Relaxed structures from a DFT study of SnMe(NMe2)3 adsorbed on bare Cu(111)

They can include metastable forms and reference structures, such as a clean host or a free molecule. Learned potentials proposed many of the starting structures, and made any amorphous part.

A slab (C7Cu108H21N3Sn), relaxed in r2SCAN+rVV10 with the first 54 atoms held:
140
Lattice="13.0813 0 0 -6.5407 11.3288 0 0 0 30" pbc="T T F"
Cu 2.907 0 5
Cu 7.267 0 5
Cu 11.628 0 5
Cu 0.727 1.259 5
Cu 5.087 1.259 5
Cu 9.448 1.259 5
Cu -1.454 2.518 5
Cu 2.907 2.518 5
Cu 7.267 2.518 5
Cu 0.727 3.776 5
Cu 5.087 3.776 5
Cu 9.448 3.776 5
Cu -1.454 5.035 5
Cu 2.907 5.035 5
Cu 7.267 5.035 5
Cu -3.634 6.294 5
Cu 0.727 6.294 5
Cu 5.087 6.294 5
Cu -1.454 7.553 5
Cu 2.907 7.553 5
Cu 7.267 7.553 5
Cu -3.634 8.811 5
Cu 0.727 8.811 5
Cu 5.087 8.811 5
Cu -5.814 10.07 5
Cu -1.454 10.07 5
Cu 2.907 10.07 5
Cu 1.454 0 7.056
Cu 5.814 0 7.056
Cu 10.174 0 7.056
Cu -0.727 1.259 7.056
Cu 3.634 1.259 7.056
Cu 7.994 1.259 7.056
Cu 1.454 2.518 7.056
Cu 5.814 2.518 7.056
Cu 10.174 2.518 7.056
Cu -0.727 3.776 7.056
Cu 3.634 3.776 7.056
Cu 7.994 3.776 7.056
Cu -2.907 5.035 7.056
Cu 1.454 5.035 7.056
Cu 5.814 5.035 7.056
Cu -0.727 6.294 7.056
Cu 3.634 6.294 7.056
Cu 7.994 6.294 7.056
Cu -2.907 7.553 7.056
Cu 1.454 7.553 7.056
Cu 5.814 7.553 7.056
Cu -5.087 8.811 7.056
Cu -0.727 8.811 7.056
Cu 3.634 8.811 7.056
Cu -2.907 10.07 7.056
Cu 1.454 10.07 7.056
Cu 5.814 10.07 7.056
Cu 2.169 1.244 9.093
Cu 6.541 1.262 9.131
Cu 10.891 1.25 9.089
Cu -0.007 2.507 9.096
Cu 4.353 2.503 9.092
Cu 8.686 2.508 9.129
Cu 6.55 3.747 9.132
Cu 2.172 3.765 9.094
Cu 10.882 3.76 9.095
Cu -0.007 5.022 9.089
Cu 4.358 5.023 9.09
Cu 8.728 5.048 9.118
Cu -2.208 6.277 9.134
Cu 2.179 6.282 9.093
Cu 6.538 6.266 9.1
Cu -0.007 7.534 9.091
Cu 4.355 7.54 9.097
Cu 8.719 7.52 9.134
Cu -2.19 8.794 9.091
Cu 2.174 8.796 9.094
Cu 6.533 8.797 9.09
Cu -4.373 10.054 9.091
Cu -0.01 10.056 9.089
Cu 4.355 10.059 9.095
Cu -2.189 11.313 9.089
Cu 2.171 11.315 9.092
Cu 6.529 11.322 9.093
Cu 0.708 1.243 11.139
Cu 5.041 1.219 11.112
Cu 9.461 1.22 11.109
Cu 2.878 2.497 11.125
Cu 11.618 2.494 11.132
Cu 0.721 3.753 11.139
Cu 5.041 3.77 11.105
Cu 9.444 3.76 11.124
Cu -1.431 4.994 11.111
Cu 2.888 5.02 11.134
Cu 7.265 5.024 11.146
Cu 0.728 6.273 11.124
Cu 5.072 6.274 11.133
Cu 2.9 7.531 11.137
Cu -1.431 7.557 11.115
Cu 7.221 7.555 11.111
Cu -3.64 8.833 11.113
Cu 0.728 8.784 11.135
Cu 5.067 8.797 11.138
Cu 2.902 10.04 11.129
Cu -1.463 10.053 11.131
Cu 7.247 10.064 11.121
Cu -3.658 11.317 11.135
Cu 0.718 11.27 11.113
Cu 5.079 11.309 11.138
Cu 7.226 2.449 11.325
Cu -3.61 6.324 11.333
N 7.112 2.392 13.326
N -3.559 6.51 13.329
H 5.23 3.349 13.471
Sn 8.327 4.427 13.522
H 7.711 7.583 13.503
H 8.819 1.178 13.62
H 5.444 5.641 13.597
H -1.642 5.672 13.613
H -3.912 8.594 13.591
H 7.277 0.305 13.686
H 5.18 1.589 13.691
H -1.675 7.445 13.654
C 7.778 1.253 13.949
C 5.772 2.496 13.896
C -2.235 6.535 13.934
C -4.338 7.614 13.872
H 10.552 2.941 14.136
C 5.766 5.83 14.627
H 5.842 6.925 14.746
C 9.867 3.52 14.754
N 6.998 5.148 14.923
H 7.763 1.333 15.046
H 5.817 2.643 14.984
H -2.301 6.524 15.033
H -4.369 7.576 14.97
H 10.424 4.293 15.277
H 4.958 5.489 15.294
H 9.388 2.864 15.479
C 7.462 5.442 16.258
H 7.563 6.525 16.448
H 8.428 4.975 16.456
H 6.751 5.058 17.006

A slab (C7Cu108H21N3Sn), relaxed in r2SCAN+rVV10 with the first 54 atoms held:
140
Lattice="13.0813 0 0 -6.5407 11.3288 0 0 0 30" pbc="T T F"
Cu 2.907 0 5
Cu 7.267 0 5
Cu 11.628 0 5
Cu 0.727 1.259 5
Cu 5.087 1.259 5
Cu 9.448 1.259 5
Cu -1.454 2.518 5
Cu 2.907 2.518 5
Cu 7.267 2.518 5
Cu 0.727 3.776 5
Cu 5.087 3.776 5
Cu 9.448 3.776 5
Cu -1.454 5.035 5
Cu 2.907 5.035 5
Cu 7.267 5.035 5
Cu -3.634 6.294 5
Cu 0.727 6.294 5
Cu 5.087 6.294 5
Cu -1.454 7.553 5
Cu 2.907 7.553 5
Cu 7.267 7.553 5
Cu -3.634 8.811 5
Cu 0.727 8.811 5
Cu 5.087 8.811 5
Cu -5.814 10.07 5
Cu -1.454 10.07 5
Cu 2.907 10.07 5
Cu 1.454 0 7.056
Cu 5.814 0 7.056
Cu 10.174 0 7.056
Cu -0.727 1.259 7.056
Cu 3.634 1.259 7.056
Cu 7.994 1.259 7.056
Cu 1.454 2.518 7.056
Cu 5.814 2.518 7.056
Cu 10.174 2.518 7.056
Cu -0.727 3.776 7.056
Cu 3.634 3.776 7.056
Cu 7.994 3.776 7.056
Cu -2.907 5.035 7.056
Cu 1.454 5.035 7.056
Cu 5.814 5.035 7.056
Cu -0.727 6.294 7.056
Cu 3.634 6.294 7.056
Cu 7.994 6.294 7.056
Cu -2.907 7.553 7.056
Cu 1.454 7.553 7.056
Cu 5.814 7.553 7.056
Cu -5.087 8.811 7.056
Cu -0.727 8.811 7.056
Cu 3.634 8.811 7.056
Cu -2.907 10.07 7.056
Cu 1.454 10.07 7.056
Cu 5.814 10.07 7.056
Cu 2.171 1.249 9.093
Cu 6.53 1.242 9.092
Cu 10.885 1.242 9.083
Cu -0.008 2.504 9.084
Cu 4.353 2.503 9.093
Cu 8.712 2.503 9.081
Cu -2.177 3.788 9.122
Cu 2.179 3.767 9.084
Cu 6.534 3.754 9.083
Cu -0.036 5.022 9.12
Cu 4.357 5.021 9.092
Cu 8.729 5.045 9.122
Cu 2.174 6.281 9.082
Cu 6.533 6.28 9.084
Cu -0.033 7.539 9.121
Cu 4.357 7.54 9.093
Cu 8.727 7.517 9.12
Cu -2.174 8.775 9.121
Cu 2.18 8.794 9.083
Cu 6.533 8.806 9.083
Cu -4.368 10.058 9.082
Cu -0.007 10.058 9.083
Cu 4.352 10.056 9.093
Cu -2.195 11.319 9.084
Cu 2.171 11.312 9.092
Cu 6.53 11.319 9.092
Cu -2.188 6.28 9.341
Cu 0.721 1.229 11.135
Cu 9.432 1.232 11.127
Cu 5.077 1.251 11.137
Cu 2.905 2.492 11.137
Cu 7.251 2.491 11.129
Cu 11.624 2.451 11.086
Cu 0.752 3.727 11.088
Cu 9.42 3.734 11.086
Cu 5.067 3.751 11.135
Cu 2.905 5.014 11.127
Cu 7.212 4.999 11.087
Cu 0.744 6.273 11.086
Cu 5.064 6.274 11.135
Cu 2.905 7.534 11.127
Cu 7.21 7.55 11.086
Cu -3.657 8.819 11.086
Cu 0.754 8.825 11.086
Cu 5.065 8.797 11.137
Cu -1.456 10.1 11.088
Cu 2.905 10.058 11.137
Cu 7.25 10.059 11.125
Cu -3.649 11.318 11.128
Cu 0.722 11.321 11.137
Cu 5.075 11.299 11.135
Cu -1.429 4.95 11.385
Cu 9.361 6.28 11.384
Cu -1.423 7.6 11.385
N -1.2 4.506 13.531
N 8.859 6.309 13.531
N -1.146 8.029 13.536
H 10.182 3.233 13.623
H 0.785 5.257 13.649
H 0.805 7.193 13.622
H -4.471 8.418 13.617
H 8.513 4.215 13.654
H 7.131 7.483 13.742
H -2.787 9.376 13.651
H -1.348 2.423 13.751
H 0.634 3.511 13.753
H 7.08 5.221 13.76
H 0.732 8.941 13.759
H -1.2 10.114 13.768
C 8.184 7.513 14.047
C -1.903 3.321 14.052
C 0.172 4.457 14.062
C 8.13 5.147 14.067
Sn -2.189 6.283 14.073
C 0.232 8.011 14.056
C -1.791 9.241 14.07
H 8.219 7.568 15.145
H 11.113 3.328 15.15
H 0.193 4.502 15.161
H 8.162 5.11 15.166
H 0.26 7.945 15.154
H -1.848 9.23 15.169
C -2.191 6.279 16.241
H -2.743 5.416 16.609
H -1.168 6.233 16.612
H -2.663 7.188 16.612

A slab (C7Cu108H21N3Sn), relaxed in r2SCAN+rVV10 with the first 54 atoms held:
140
Lattice="13.0813 0 0 -6.5407 11.3288 0 0 0 30" pbc="T T F"
Cu 2.907 0 5
Cu 7.267 0 5
Cu 11.628 0 5
Cu 0.727 1.259 5
Cu 5.087 1.259 5
Cu 9.448 1.259 5
Cu -1.454 2.518 5
Cu 2.907 2.518 5
Cu 7.267 2.518 5
Cu 0.727 3.776 5
Cu 5.087 3.776 5
Cu 9.448 3.776 5
Cu -1.454 5.035 5
Cu 2.907 5.035 5
Cu 7.267 5.035 5
Cu -3.634 6.294 5
Cu 0.727 6.294 5
Cu 5.087 6.294 5
Cu -1.454 7.553 5
Cu 2.907 7.553 5
Cu 7.267 7.553 5
Cu -3.634 8.811 5
Cu 0.727 8.811 5
Cu 5.087 8.811 5
Cu -5.814 10.07 5
Cu -1.454 10.07 5
Cu 2.907 10.07 5
Cu 1.454 0 7.056
Cu 5.814 0 7.056
Cu 10.174 0 7.056
Cu -0.727 1.259 7.056
Cu 3.634 1.259 7.056
Cu 7.994 1.259 7.056
Cu 1.454 2.518 7.056
Cu 5.814 2.518 7.056
Cu 10.174 2.518 7.056
Cu -0.727 3.776 7.056
Cu 3.634 3.776 7.056
Cu 7.994 3.776 7.056
Cu -2.907 5.035 7.056
Cu 1.454 5.035 7.056
Cu 5.814 5.035 7.056
Cu -0.727 6.294 7.056
Cu 3.634 6.294 7.056
Cu 7.994 6.294 7.056
Cu -2.907 7.553 7.056
Cu 1.454 7.553 7.056
Cu 5.814 7.553 7.056
Cu -5.087 8.811 7.056
Cu -0.727 8.811 7.056
Cu 3.634 8.811 7.056
Cu -2.907 10.07 7.056
Cu 1.454 10.07 7.056
Cu 5.814 10.07 7.056
Cu 6.534 1.248 9.077
Cu 10.899 1.237 9.088
Cu 2.164 1.251 9.081
Cu -0.018 2.504 9.078
Cu 4.35 2.512 9.085
Cu 8.716 2.504 9.092
Cu 2.167 3.769 9.084
Cu 6.531 3.759 9.089
Cu 10.891 3.762 9.087
Cu -0.007 5.049 9.127
Cu 4.35 5.022 9.083
Cu 8.714 5.022 9.089
Cu -2.179 6.296 9.089
Cu 2.145 6.281 9.13
Cu 6.533 6.276 9.077
Cu 4.352 7.54 9.08
Cu -4.35 7.556 9.128
Cu -2.211 8.79 9.133
Cu 2.152 8.801 9.132
Cu 6.547 8.811 9.117
Cu -4.369 10.047 9.137
Cu 0.002 10.034 9.115
Cu 4.359 10.055 9.085
Cu -2.183 11.316 9.074
Cu 2.179 11.317 9.085
Cu 6.551 11.286 9.139
Cu 0.016 7.545 9.22
Cu 7.277 0.045 11.087
Cu 2.929 0.062 11.07
Cu 0.711 1.255 11.121
Cu 5.094 1.271 11.109
Cu 9.451 1.252 11.135
Cu 2.905 2.519 11.129
Cu 7.262 2.513 11.134
Cu 11.61 2.492 11.119
Cu 0.72 3.712 11.093
Cu 9.427 3.748 11.137
Cu 5.085 3.758 11.136
Cu -1.506 4.999 11.098
Cu 2.93 4.992 11.112
Cu 7.25 4.994 11.127
Cu 9.417 6.245 11.124
Cu 5.064 6.263 11.121
Cu 2.915 7.532 11.104
Cu 7.215 7.469 11.075
Cu 5.061 8.792 11.114
Cu -1.48 10.086 11.081
Cu 2.937 10.088 11.111
Cu 5.083 11.316 11.144
Cu -1.529 7.533 11.161
Cu 0.75 6.181 11.337
Cu -3.665 8.815 11.307
Cu 0.76 8.897 11.336
Cu 7.242 10.066 11.303
N -4.769 9.427 12.879
H 7.273 7.584 13.175
H -3.73 11.262 13.199
N 0.668 5.841 13.431
N 0.694 9.234 13.426
H -1.118 4.684 13.524
Sn -0.679 7.547 13.5
H -1.063 10.429 13.502
H 6.989 0 13.676
H 0.375 3.752 13.68
H 2.64 6.564 13.698
C 7.739 8.4 13.748
H 2.651 8.472 13.689
C -4.2 10.443 13.762
C -0.106 4.703 13.947
C -0.057 10.388 13.937
H 2.426 4.853 14.025
H 2.475 10.191 14.006
C 1.955 5.838 14.131
C 1.984 9.215 14.121
H -4.568 7.944 14.384
H 6.961 8.822 14.401
H -3.428 10.008 14.417
H -4.973 10.891 14.402
H -0.189 4.746 15.043
H -0.153 10.347 15.032
H 1.839 6.042 15.206
H 1.867 9.02 15.197
C -1.251 7.551 15.6
H -1.879 6.685 15.8
H -1.811 8.459 15.823
H -0.356 7.51 16.221

The free adsorbate (C7H21N3Sn), relaxed in r2SCAN+rVV10:
32
C7H21N3Sn
Sn -0.001 0 0.35
C -0.001 -0.001 2.509
H -0.247 -0.997 2.876
H -0.74 0.709 2.877
H 0.984 0.283 2.877
C 1.691 -2.064 -1.069
N 1.706 -0.754 -0.452
C 2.952 -0.473 0.228
H 1.898 -2.881 -0.357
H 0.721 -2.251 -1.531
H 2.457 -2.121 -1.855
H 2.939 0.53 0.664
H 3.789 -0.506 -0.482
H 3.185 -1.189 1.035
C -1.885 -2.322 0.221
N -1.507 -1.099 -0.453
C -2.634 -0.431 -1.069
H -1.01 -2.811 0.658
H -2.328 -3.029 -0.492
H -2.624 -2.171 1.027
H -2.311 0.504 -1.53
H -3.068 -1.064 -1.855
H -3.445 -0.201 -0.356
C 0.945 2.497 -1.066
N -0.198 1.855 -0.451
C -1.068 2.794 0.224
H 1.594 1.749 -1.524
H 0.615 3.188 -1.853
H 1.547 3.086 -0.352
H -1.931 2.28 0.658
H -0.568 3.356 1.031
H -1.457 3.533 -0.489

A slab (C7Cu108H21N3Sn), relaxed in rev-vdW-DF2 with the first 54 atoms held:
140
Lattice="13.2553 0 0 -6.6277 11.4794 0 0 0 30.399" pbc="T T F"
Cu 2.946 0 5.066
Cu 7.364 0 5.066
Cu 11.783 0 5.066
Cu 0.737 1.276 5.066
Cu 5.155 1.276 5.066
Cu 9.574 1.276 5.066
Cu -1.473 2.551 5.066
Cu 2.946 2.551 5.066
Cu 7.364 2.551 5.066
Cu 0.737 3.826 5.066
Cu 5.155 3.826 5.066
Cu 9.574 3.826 5.066
Cu -1.473 5.102 5.066
Cu 2.946 5.102 5.066
Cu 7.364 5.102 5.066
Cu -3.682 6.378 5.066
Cu 0.737 6.378 5.066
Cu 5.155 6.378 5.066
Cu -1.473 7.654 5.066
Cu 2.946 7.654 5.066
Cu 7.364 7.654 5.066
Cu -3.682 8.928 5.066
Cu 0.737 8.928 5.066
Cu 5.155 8.928 5.066
Cu -5.891 10.204 5.066
Cu -1.473 10.204 5.066
Cu 2.946 10.204 5.066
Cu 1.473 0 7.15
Cu 5.891 0 7.15
Cu 10.309 0 7.15
Cu -0.737 1.276 7.15
Cu 3.682 1.276 7.15
Cu 8.1 1.276 7.15
Cu 1.473 2.551 7.15
Cu 5.891 2.551 7.15
Cu 10.309 2.551 7.15
Cu -0.737 3.826 7.15
Cu 3.682 3.826 7.15
Cu 8.1 3.826 7.15
Cu -2.946 5.102 7.15
Cu 1.473 5.102 7.15
Cu 5.891 5.102 7.15
Cu -0.737 6.378 7.15
Cu 3.682 6.378 7.15
Cu 8.1 6.378 7.15
Cu -2.946 7.654 7.15
Cu 1.473 7.654 7.15
Cu 5.891 7.654 7.15
Cu -5.155 8.928 7.15
Cu -0.737 8.928 7.15
Cu 3.682 8.928 7.15
Cu -2.946 10.204 7.15
Cu 1.473 10.204 7.15
Cu 5.891 10.204 7.15
Cu 6.62 1.253 9.21
Cu 11.011 1.255 9.219
Cu 0.005 2.513 9.22
Cu 4.411 2.53 9.209
Cu 8.844 2.506 9.248
Cu -2.208 3.832 9.223
Cu 2.201 3.81 9.203
Cu 6.621 3.807 9.207
Cu 4.413 5.083 9.214
Cu 8.825 5.084 9.202
Cu 2.197 6.356 9.208
Cu 6.615 6.364 9.213
Cu -0.014 7.634 9.212
Cu 4.404 7.63 9.214
Cu 8.828 7.638 9.208
Cu -2.22 8.908 9.212
Cu 2.194 8.908 9.208
Cu 6.616 8.913 9.207
Cu -4.428 10.189 9.211
Cu -0.009 10.185 9.211
Cu 4.408 10.183 9.201
Cu -2.222 11.462 9.211
Cu 0.004 0.011 9.251
Cu 8.841 0.004 9.267
Cu 2.173 1.258 9.264
Cu -0.042 5.081 9.251
Cu -2.208 6.336 9.266
Cu 11.77 2.523 11.178
Cu 0.752 3.81 11.232
Cu 9.532 3.82 11.23
Cu 5.135 11.42 11.227
Cu 5.138 1.245 11.283
Cu 2.96 2.536 11.261
Cu 7.322 2.526 11.258
Cu 5.143 3.806 11.288
Cu 2.939 5.082 11.277
Cu 7.338 5.078 11.273
Cu 5.139 6.35 11.291
Cu 0.738 6.372 11.261
Cu 9.531 6.37 11.261
Cu -1.485 7.649 11.278
Cu 2.935 7.619 11.29
Cu 7.341 7.623 11.287
Cu -3.695 8.9 11.283
Cu 0.72 8.903 11.285
Cu 5.141 8.889 11.276
Cu 2.926 10.143 11.259
Cu -1.489 10.177 11.292
Cu 7.359 10.151 11.259
Cu -3.68 11.437 11.276
Cu 0.699 11.443 11.275
Cu 0.742 1.238 11.547
Cu 9.542 1.236 11.546
Cu -1.49 5.096 11.55
N 9.744 1.325 13.604
N 0.565 1.358 13.606
N -1.513 4.869 13.609
Sn 11.771 2.516 13.71
H 1.7 3.142 13.812
H 8.528 3.051 13.841
H 9.628 4.958 13.803
H 0.589 5.055 13.85
H 4.093 10.928 13.801
H 6.301 10.923 13.836
H 2.607 1.646 14.129
H -2.788 6.49 14.134
H 2.345 10.89 14.124
H 7.699 1.51 14.158
H -0.329 6.544 14.17
H -5.205 10.97 14.154
C 9.891 0.015 14.253
C 0.478 0.055 14.276
C 8.658 2.048 14.279
C 1.624 2.138 14.259
C -2.722 5.392 14.258
C -0.345 5.444 14.287
H 10.076 0.117 15.34
H 1.442 2.242 15.347
H -2.728 5.176 15.344
H 0.291 0.166 15.362
H 8.851 2.152 15.365
H -0.354 5.222 15.372
C 11.773 2.51 15.911
H 11.784 1.475 16.276
H -0.594 3.034 16.282
H 10.873 3.014 16.283

A slab (C7Cu108H21N3Sn), relaxed in vdW-DF2 with the first 54 atoms held:
140
Lattice="13.7917 0 0 -6.8958 11.9439 0 0 0 31.629" pbc="T T F"
Cu 3.065 0 5.271
Cu 7.662 0 5.271
Cu 12.259 0 5.271
Cu 0.766 1.327 5.271
Cu 5.363 1.327 5.271
Cu 9.961 1.327 5.271
Cu -1.533 2.655 5.271
Cu 3.065 2.655 5.271
Cu 7.662 2.655 5.271
Cu 0.767 3.981 5.271
Cu 5.363 3.981 5.271
Cu 9.961 3.981 5.271
Cu -1.533 5.308 5.271
Cu 3.065 5.308 5.271
Cu 7.662 5.308 5.271
Cu -3.831 6.636 5.271
Cu 0.766 6.636 5.271
Cu 5.363 6.636 5.271
Cu -1.533 7.963 5.271
Cu 3.065 7.963 5.271
Cu 7.662 7.963 5.271
Cu -3.831 9.289 5.271
Cu 0.767 9.289 5.271
Cu 5.363 9.289 5.271
Cu -6.13 10.617 5.271
Cu -1.533 10.617 5.271
Cu 3.065 10.617 5.271
Cu 1.533 0 7.439
Cu 6.13 0 7.439
Cu 10.726 0 7.439
Cu -0.766 1.327 7.439
Cu 3.831 1.327 7.439
Cu 8.428 1.327 7.439
Cu 1.533 2.655 7.439
Cu 6.13 2.655 7.439
Cu 10.726 2.655 7.439
Cu -0.766 3.981 7.439
Cu 3.831 3.981 7.439
Cu 8.428 3.981 7.439
Cu -3.065 5.308 7.439
Cu 1.533 5.308 7.439
Cu 6.13 5.308 7.439
Cu -0.767 6.636 7.439
Cu 3.831 6.636 7.439
Cu 8.428 6.636 7.439
Cu -3.065 7.963 7.439
Cu 1.533 7.963 7.439
Cu 6.13 7.963 7.439
Cu -5.363 9.289 7.439
Cu -0.767 9.289 7.439
Cu 3.831 9.289 7.439
Cu -3.065 10.617 7.439
Cu 1.533 10.617 7.439
Cu 6.13 10.617 7.439
Cu 0.003 0.01 9.628
Cu 2.244 1.301 9.648
Cu 6.884 1.294 9.576
Cu 11.455 1.309 9.61
Cu -0.013 2.603 9.611
Cu 4.585 2.622 9.574
Cu 9.201 2.593 9.622
Cu 2.286 3.953 9.565
Cu 6.884 3.956 9.572
Cu 11.497 3.97 9.616
Cu -0.055 5.278 9.626
Cu 4.586 5.279 9.582
Cu 9.18 5.283 9.563
Cu 2.283 6.604 9.574
Cu 6.879 6.614 9.581
Cu -0.022 7.935 9.579
Cu 4.578 7.932 9.583
Cu 9.181 7.943 9.573
Cu -2.316 9.26 9.579
Cu 2.276 9.262 9.574
Cu 6.877 9.265 9.572
Cu -4.612 10.596 9.577
Cu -0.013 10.588 9.578
Cu 4.579 10.588 9.563
Cu -2.317 11.92 9.578
Cu 9.202 0.007 9.657
Cu -2.297 6.573 9.651
Cu 5.337 1.285 11.745
Cu 3.083 2.628 11.712
Cu 7.601 2.618 11.704
Cu 12.239 2.615 11.682
Cu 5.344 3.949 11.748
Cu 0.793 3.96 11.667
Cu 9.894 3.974 11.665
Cu 3.056 5.277 11.736
Cu 7.622 5.275 11.733
Cu 0.767 6.626 11.708
Cu 9.899 6.623 11.71
Cu 7.628 7.919 11.747
Cu -1.553 7.96 11.735
Cu -3.854 9.248 11.745
Cu 5.342 9.233 11.736
Cu 0.743 9.253 11.747
Cu 3.036 10.531 11.713
Cu 7.654 10.541 11.706
Cu -3.828 11.882 11.733
Cu 0.709 11.889 11.734
Cu 5.332 11.852 11.664
Cu 5.34 6.594 11.751
Cu 3.05 7.914 11.752
Cu -1.558 10.577 11.751
Cu 0.803 1.254 12.112
Cu 9.882 1.255 12.112
Cu -1.557 5.337 12.11
N 0.565 1.392 14.22
N 10.122 1.394 14.22
N -1.56 5.063 14.217
Sn 12.238 2.616 14.318
H 1.731 3.159 14.46
H 8.946 3.155 14.458
H 0.552 5.201 14.458
H 10.118 5.19 14.453
H 4.173 11.445 14.459
H 6.522 11.438 14.459
H 2.609 1.661 14.797
H 8.076 1.652 14.797
H -2.816 6.699 14.793
H -0.315 6.706 14.795
H -5.534 11.435 14.799
H 2.438 11.434 14.799
C 0.438 0.076 14.901
C 10.255 0.079 14.901
C 1.638 2.164 14.901
C 9.044 2.161 14.9
C -2.767 5.606 14.896
C -0.358 5.613 14.899
H 0.239 0.199 15.975
H 10.453 0.203 15.975
H 1.432 2.273 15.975
H 9.249 2.271 15.974
H -2.759 5.373 15.97
H -0.367 5.38 15.973
C 12.24 2.622 16.576
H 12.25 1.595 16.939
H -0.665 3.145 16.934
H 11.346 3.129 16.935

The free adsorbate (C7H21N3Sn), relaxed in rev-vdW-DF2:
32
C7H21N3Sn
Sn -0.567 -0.137 -0.115
C -2.548 -0.574 -0.855
H -2.578 -0.459 -1.945
H -3.264 0.117 -0.396
H -2.811 -1.605 -0.589
C 2.148 -1.405 -0.489
N 0.746 -1.547 -0.841
C 0.563 -2.047 -2.191
H 2.709 -0.738 -1.18
H 2.249 -1.002 0.529
H 2.65 -2.392 -0.514
H -0.507 -2.147 -2.431
H 1.016 -3.053 -2.292
H 1.029 -1.405 -2.97
C 1.159 2.34 -0.057
N -0.153 1.852 -0.446
C -0.638 2.477 -1.662
H 1.504 1.829 0.853
H 1.115 3.425 0.16
H 1.931 2.198 -0.845
H -1.631 2.09 -1.934
H -0.741 3.57 -1.516
H 0.036 2.332 -2.536
C -0.065 -1.566 2.502
N -0.139 -0.256 1.881
C -0.675 0.758 2.772
H 0.313 -2.311 1.787
H 0.629 -1.54 3.364
H -1.045 -1.924 2.887
H -0.747 1.726 2.255
H -1.682 0.503 3.169
H -0.008 0.888 3.646

The free adsorbate (C7H21N3Sn), relaxed in vdW-DF2:
32
C7H21N3Sn
Sn -0.553 -0.136 -0.096
C -2.592 -0.587 -0.813
H -2.636 -0.472 -1.895
H -3.289 0.102 -0.34
H -2.84 -1.612 -0.542
C 2.2 -1.423 -0.531
N 0.772 -1.584 -0.854
C 0.572 -2.046 -2.236
H 2.722 -0.723 -1.205
H 2.317 -1.063 0.493
H 2.71 -2.393 -0.611
H -0.493 -2.156 -2.454
H 1.04 -3.03 -2.371
H 1.01 -1.372 -2.993
C 1.191 2.391 -0.082
N -0.148 1.899 -0.449
C -0.621 2.488 -1.711
H 1.523 1.925 0.847
H 1.156 3.478 0.076
H 1.953 2.198 -0.857
H -1.613 2.107 -1.964
H -0.703 3.578 -1.604
H 0.05 2.296 -2.566
C -0.089 -1.591 2.56
N -0.111 -0.255 1.942
C -0.715 0.752 2.831
H 0.338 -2.321 1.871
H 0.535 -1.57 3.464
H -1.089 -1.946 2.865
H -0.744 1.725 2.337
H -1.741 0.494 3.146
H -0.112 0.849 3.743
